Relaxed structures: Pm-3m ScAl3(111) on P-3m1 La2O3(0001)

4 cells of ScAl3(111) on 9 of La2O3(0001), with [01-1] along [11-20]; the film is strained by +2.0% and +2.0% in the plane and −0.8% along its normal. The learned potential PET-MAD placed the film on the substrate, for up to three pairs of terminations. DFT then relaxed up to 6 Å on each side of the interface, with the rest of the substrate held and the rest of the film rigid, and the same atoms of each slab alone.

The strained slab of Pm-3m ScAl3(111) alone (60 Al and 20 Sc atoms), relaxed in r2SCAN+rVV10:
80
Lattice="11.7723 0 0 -5.8861 10.1951 0 0 0 23.04" pbc="T T F"
Al 2.497 0.307 6.725
Al 5.369 0.296 6.715
Al 8.383 0.307 6.725
Al 11.255 0.296 6.715
Al 3.923 2.778 6.726
Al 9.809 2.778 6.726
Al -0.447 5.405 6.725
Al 2.426 5.394 6.716
Al 5.44 5.405 6.725
Al 8.312 5.394 6.715
Al 0.98 7.875 6.726
Al 6.866 7.875 6.726
Sc 0.991 2.824 6.873
Sc 6.877 2.824 6.873
Sc -1.952 7.921 6.873
Sc 3.934 7.921 6.873
Al -0.507 1.963 9.149
Al 2.489 1.958 9.146
Al 5.379 1.963 9.149
Al 8.375 1.958 9.146
Al 0.987 4.553 9.148
Al 6.873 4.553 9.148
Al -3.45 7.06 9.149
Al -0.454 7.056 9.146
Al 2.436 7.06 9.149
Al 5.432 7.056 9.146
Al -1.956 9.65 9.148
Al 3.93 9.65 9.148
Sc -1.955 4.525 9.181
Sc 3.931 4.525 9.181
Sc -4.899 9.622 9.181
Sc 0.988 9.622 9.181
Al 0.99 1.121 11.522
Sc 3.934 1.125 11.518
Al 6.877 1.121 11.522
Sc 9.821 1.125 11.518
Al -0.483 3.676 11.52
Al 2.463 3.672 11.516
Al 5.403 3.676 11.52
Al 8.349 3.672 11.516
Al -1.953 6.218 11.522
Sc 0.992 6.223 11.518
Al 3.933 6.218 11.522
Sc 6.878 6.223 11.518
Al -3.426 8.774 11.52
Al -0.48 8.77 11.516
Al 2.46 8.774 11.52
Al 5.406 8.77 11.516
Sc 0.989 2.821 13.825
Sc 6.875 2.821 13.825
Sc -1.954 7.918 13.825
Sc 3.932 7.918 13.825
Al 2.474 0.281 13.88
Al 5.389 0.281 13.881
Al 8.36 0.281 13.88
Al 11.275 0.281 13.881
Al 3.932 2.809 13.879
Al 9.818 2.809 13.879
Al -0.469 5.379 13.88
Al 2.446 5.378 13.881
Al 5.417 5.379 13.88
Al 8.332 5.378 13.881
Al 0.989 7.906 13.879
Al 6.875 7.906 13.879
Al -0.513 1.958 16.248
Al 2.495 1.955 16.248
Al 5.373 1.958 16.248
Al 8.381 1.955 16.248
Sc -1.958 4.521 16.181
Sc 3.928 4.521 16.181
Al 0.986 4.556 16.25
Al 6.872 4.556 16.25
Al -3.456 7.056 16.248
Al -0.448 7.052 16.248
Al 2.43 7.056 16.248
Al 5.438 7.052 16.248
Sc -4.901 9.618 16.181
Sc 0.985 9.618 16.181
Al -1.957 9.654 16.25
Al 3.929 9.654 16.25
